Relaxed point defects in Pd2B (Pnnm)

Each is one defect in a periodic cell, named by the atoms that it adds and removes. Nearby atoms may have rearranged, and its site needn't be the most stable one. Unless it was free, the lattice is the bulk crystal's, which may come from another functional.

Hf in place of one Pd atom (B16HfPd31), relaxed in r2SCAN:
48
Lattice="-4.7014 -5.1473 6.2908 4.7014 -5.1473 6.2908 4.7014 5.1473 6.2908" pbc="T T T"
Pd 1.132 -0.764 1.528
Pd -1.152 -1.742 3.061
B -2.185 -2.497 4.643
B 2.292 -2.542 4.7
Pd 1.125 -0.778 4.698
B 2.322 2.497 4.71
Pd 1.209 -3.373 6.291
Pd -1.129 -1.767 6.291
Pd 3.493 -1.758 6.291
Pd 3.513 3.158 6.291
Pd -1.119 -4.324 7.841
Pd 3.542 -4.288 7.842
Pd 1.161 -5.999 7.861
B -2.185 -2.497 7.939
B 2.292 -2.542 7.882
Pd 1.125 -0.778 7.884
Pd 5.888 -0.815 7.881
Pd 3.552 0.746 7.872
B 2.322 2.497 7.872
Pd -1.21 -6.907 9.442
B 0.019 -5.168 9.423
B 4.699 -5.1 9.416
Pd 5.915 -3.38 9.402
Pd 3.491 -1.76 9.431
B 4.721 -0.02 9.45
Pd 5.888 1.768 9.419
Pd 1.187 -3.379 9.454
Pd -1.152 -1.742 9.521
Pd 1.187 -5.962 10.992
Pd -1.149 -4.402 11
Pd 3.539 -4.318 10.99
B 2.351 -2.542 11.008
Pd 5.862 -0.852 11.011
Pd 3.583 0.823 11.031
Pd 8.243 0.859 11.03
Pd 1.132 -0.764 11.053
Hf 1.043 -8.477 12.582
B 0.045 -5.146 12.582
B 4.674 -5.122 12.582
Pd 1.227 -3.386 12.582
Pd 5.846 -3.391 12.582
Pd 3.478 -1.725 12.582
B 9.172 -0.238 12.582
B 4.746 -0.007 12.582
Pd 3.539 -4.318 14.173
B 2.351 -2.542 14.155
B 4.699 -5.1 15.748
Pd 5.915 -3.38 15.762
